Relaxed surfaces of Ni2Rh3 (P21/m)

Miller indices refer to the conventional cell with roughly a = 4.6 Å, b = 4.2 Å, c = 7.0 Å, beta = 109.1°. A slab's termination, or an adsorbate's site, needn't be the most stable one. Unless it was free, the lattice is the bulk crystal's, which may come from another functional.

A (010) slab (8 Ni and 12 Rh atoms, net moment 13.6 μB), relaxed in RPBE:
20
Lattice="4.6449 0 0 -2.2933 6.6211 0 0 0 20.8117" pbc="T T F"
Ni 4.253 0.666 7.239
Ni 1.945 1.977 7.224
Rh -0.367 3.291 7.186
Rh 1.928 4.659 7.203
Rh -0.395 5.982 7.212
Rh 2.747 0.65 9.338
Rh 0.431 1.95 9.338
Rh 2.714 3.327 9.326
Ni 0.392 4.644 9.317
Ni -1.913 5.958 9.332
Ni 4.265 0.663 11.48
Ni 1.96 1.977 11.495
Rh -0.363 3.294 11.485
Rh 1.921 4.671 11.474
Rh -0.395 5.972 11.474
Rh 2.746 0.639 13.6
Rh 0.423 1.962 13.609
Rh 2.719 3.33 13.626
Ni 0.406 4.644 13.588
Ni -1.902 5.955 13.572

A (010) slab with N added as an adsorbate (1 N, 16 Ni and 24 Rh atoms, net moment 26.1 μB), relaxed in RPBE with the first 20 atoms held:
41
Lattice="2.3516 6.6211 0 -9.2898 0 0 0 0 20.8117" pbc="T T F"
Rh -5.012 3.291 5.936
Rh -0.367 3.291 5.936
Ni -5.036 0.666 5.989
Ni -0.392 0.666 5.989
Ni -7.344 1.977 5.974
Ni -2.7 1.977 5.974
Rh -7.362 4.659 5.953
Rh -2.717 4.659 5.953
Rh -5.04 5.982 5.962
Rh -0.395 5.982 5.962
Rh -6.543 0.65 8.088
Rh -1.898 0.65 8.088
Rh -4.214 1.95 8.088
Rh 0.431 1.95 8.088
Rh -6.575 3.327 8.076
Rh -1.93 3.327 8.076
Ni -4.253 4.644 8.067
Ni 0.392 4.644 8.067
Ni -6.558 5.958 8.082
Ni -1.913 5.958 8.082
Ni -5.034 0.668 10.236
Ni -0.37 0.669 10.233
Ni -7.331 1.973 10.212
Ni -2.677 1.981 10.238
Rh -5.015 3.298 10.247
Rh -0.356 3.282 10.231
Rh -7.36 4.657 10.228
Rh -2.724 4.673 10.227
Rh -5.029 5.98 10.233
Rh -0.394 5.974 10.22
Rh -1.901 0.641 12.349
Rh -4.164 1.954 12.334
Ni -4.229 4.625 12.347
Ni 0.376 4.692 12.313
Ni -6.582 5.932 12.309
Ni -1.889 5.95 12.328
Rh -6.509 0.573 12.446
Rh 0.375 1.963 12.445
Rh -1.913 3.338 12.377
Rh -6.53 3.384 12.468
N -7.313 1.966 13.454

A (010) slab with N added as an adsorbate (1 N, 16 Ni and 24 Rh atoms, net moment 25.4 μB), relaxed in RPBE with the first 20 atoms held:
41
Lattice="2.3516 6.6211 0 -9.2898 0 0 0 0 20.8117" pbc="T T F"
Rh -5.012 3.291 5.936
Rh -0.367 3.291 5.936
Ni -5.036 0.666 5.989
Ni -0.392 0.666 5.989
Ni -7.344 1.977 5.974
Ni -2.7 1.977 5.974
Rh -7.362 4.659 5.953
Rh -2.717 4.659 5.953
Rh -5.04 5.982 5.962
Rh -0.395 5.982 5.962
Rh -6.543 0.65 8.088
Rh -1.898 0.65 8.088
Rh -4.214 1.95 8.088
Rh 0.431 1.95 8.088
Rh -6.575 3.327 8.076
Rh -1.93 3.327 8.076
Ni -4.253 4.644 8.067
Ni 0.392 4.644 8.067
Ni -6.558 5.958 8.082
Ni -1.913 5.958 8.082
Ni -5.028 0.667 10.194
Ni -0.368 0.665 10.219
Ni -7.327 1.964 10.245
Rh -4.999 3.283 10.242
Rh -0.358 3.291 10.238
Rh -7.368 4.674 10.215
Rh -2.713 4.678 10.233
Rh -5.026 5.974 10.229
Rh -0.401 5.971 10.232
Ni -2.692 1.977 10.25
Rh -1.829 0.625 12.325
Ni -4.265 4.601 12.325
Ni 0.412 4.645 12.341
Ni -6.545 5.956 12.323
Rh -6.595 0.611 12.439
Rh -4.184 2.001 12.448
Rh 0.435 1.97 12.369
Rh -1.912 3.313 12.383
Rh -6.607 3.383 12.36
Ni -1.88 5.917 12.426
N -4.994 0.605 13.412

A (010) slab with O added as an adsorbate (16 Ni, 1 O and 24 Rh atoms, net moment 24.1 μB), relaxed in RPBE with the first 20 atoms held:
41
Lattice="2.3516 6.6211 0 -9.2898 0 0 0 0 20.8117" pbc="T T F"
Rh -5.012 3.291 5.936
Rh -0.367 3.291 5.936
Ni -5.036 0.666 5.989
Ni -0.392 0.666 5.989
Ni -7.344 1.977 5.974
Ni -2.7 1.977 5.974
Rh -7.362 4.659 5.953
Rh -2.717 4.659 5.953
Rh -5.04 5.982 5.962
Rh -0.395 5.982 5.962
Rh -6.543 0.65 8.088
Rh -1.898 0.65 8.088
Rh -4.214 1.95 8.088
Rh 0.431 1.95 8.088
Rh -6.575 3.327 8.076
Rh -1.93 3.327 8.076
Ni -4.253 4.644 8.067
Ni 0.392 4.644 8.067
Ni -6.558 5.958 8.082
Ni -1.913 5.958 8.082
Ni -5.038 0.673 10.238
Ni -0.385 0.659 10.219
Ni -7.323 1.968 10.237
Ni -2.688 1.968 10.236
Rh -0.363 3.294 10.225
Rh -7.373 4.663 10.218
Rh -2.725 4.664 10.216
Rh -5.028 5.983 10.227
Rh -0.41 5.962 10.247
Rh -5.005 3.309 10.253
Rh -1.904 0.623 12.347
Rh 0.43 1.938 12.339
Ni 0.415 4.624 12.335
Ni -6.611 5.935 12.296
Rh -4.194 2.001 12.351
Rh -6.575 3.295 12.365
Rh -1.891 3.271 12.355
Ni -4.251 4.609 12.44
Ni -1.865 5.921 12.415
Rh -6.579 0.657 12.45
O -3.37 5.857 13.502

A (010) slab with O added as an adsorbate (16 Ni, 1 O and 24 Rh atoms, net moment 25.7 μB), relaxed in RPBE with the first 20 atoms held:
41
Lattice="2.3516 6.6211 0 -9.2898 0 0 0 0 20.8117" pbc="T T F"
Rh -5.012 3.291 5.936
Rh -0.367 3.291 5.936
Ni -5.036 0.666 5.989
Ni -0.392 0.666 5.989
Ni -7.344 1.977 5.974
Ni -2.7 1.977 5.974
Rh -7.362 4.659 5.953
Rh -2.717 4.659 5.953
Rh -5.04 5.982 5.962
Rh -0.395 5.982 5.962
Rh -6.543 0.65 8.088
Rh -1.898 0.65 8.088
Rh -4.214 1.95 8.088
Rh 0.431 1.95 8.088
Rh -6.575 3.327 8.076
Rh -1.93 3.327 8.076
Ni -4.253 4.644 8.067
Ni 0.392 4.644 8.067
Ni -6.558 5.958 8.082
Ni -1.913 5.958 8.082
Ni -5.029 0.672 10.204
Ni -0.373 0.664 10.214
Ni -7.321 1.967 10.243
Ni -2.694 1.976 10.246
Rh -4.997 3.286 10.24
Rh -0.355 3.293 10.236
Rh -7.368 4.676 10.216
Rh -2.716 4.681 10.228
Rh -5.026 5.981 10.236
Rh -0.402 5.97 10.231
Rh -1.841 0.629 12.323
Ni -4.265 4.602 12.321
Ni 0.409 4.639 12.338
Ni -6.54 5.956 12.32
Rh -6.591 0.619 12.43
Rh -4.181 2.001 12.444
Rh 0.445 1.956 12.355
Rh -1.923 3.311 12.367
Rh -6.6 3.373 12.359
Ni -1.88 5.912 12.408
O -4.968 0.562 13.557

A (010) slab with O added as an adsorbate (16 Ni, 1 O and 24 Rh atoms, net moment 25.2 μB), relaxed in RPBE with the first 20 atoms held:
41
Lattice="2.3516 6.6211 0 -9.2898 0 0 0 0 20.8117" pbc="T T F"
Rh -5.012 3.291 5.936
Rh -0.367 3.291 5.936
Ni -5.036 0.666 5.989
Ni -0.392 0.666 5.989
Ni -7.344 1.977 5.974
Ni -2.7 1.977 5.974
Rh -7.362 4.659 5.953
Rh -2.717 4.659 5.953
Rh -5.04 5.982 5.962
Rh -0.395 5.982 5.962
Rh -6.543 0.65 8.088
Rh -1.898 0.65 8.088
Rh -4.214 1.95 8.088
Rh 0.431 1.95 8.088
Rh -6.575 3.327 8.076
Rh -1.93 3.327 8.076
Ni -4.253 4.644 8.067
Ni 0.392 4.644 8.067
Ni -6.558 5.958 8.082
Ni -1.913 5.958 8.082
Ni -5.03 0.65 10.223
Ni -0.376 0.661 10.228
Ni -7.329 1.977 10.238
Ni -2.681 1.977 10.238
Rh -5.001 3.301 10.244
Rh -0.391 3.295 10.239
Rh -7.374 4.675 10.216
Rh -2.719 4.657 10.187
Rh -5.033 5.955 10.233
Rh -0.413 5.973 10.243
Rh -6.584 0.678 12.33
Rh -4.239 1.899 12.326
Ni 0.471 4.641 12.321
Ni -6.553 5.953 12.317
Rh -1.885 0.647 12.351
Rh 0.422 1.971 12.359
Rh -6.562 3.335 12.37
Ni -4.258 4.656 12.431
Ni -1.881 5.953 12.42
Rh -1.894 3.286 12.455
O -2.737 4.716 13.507
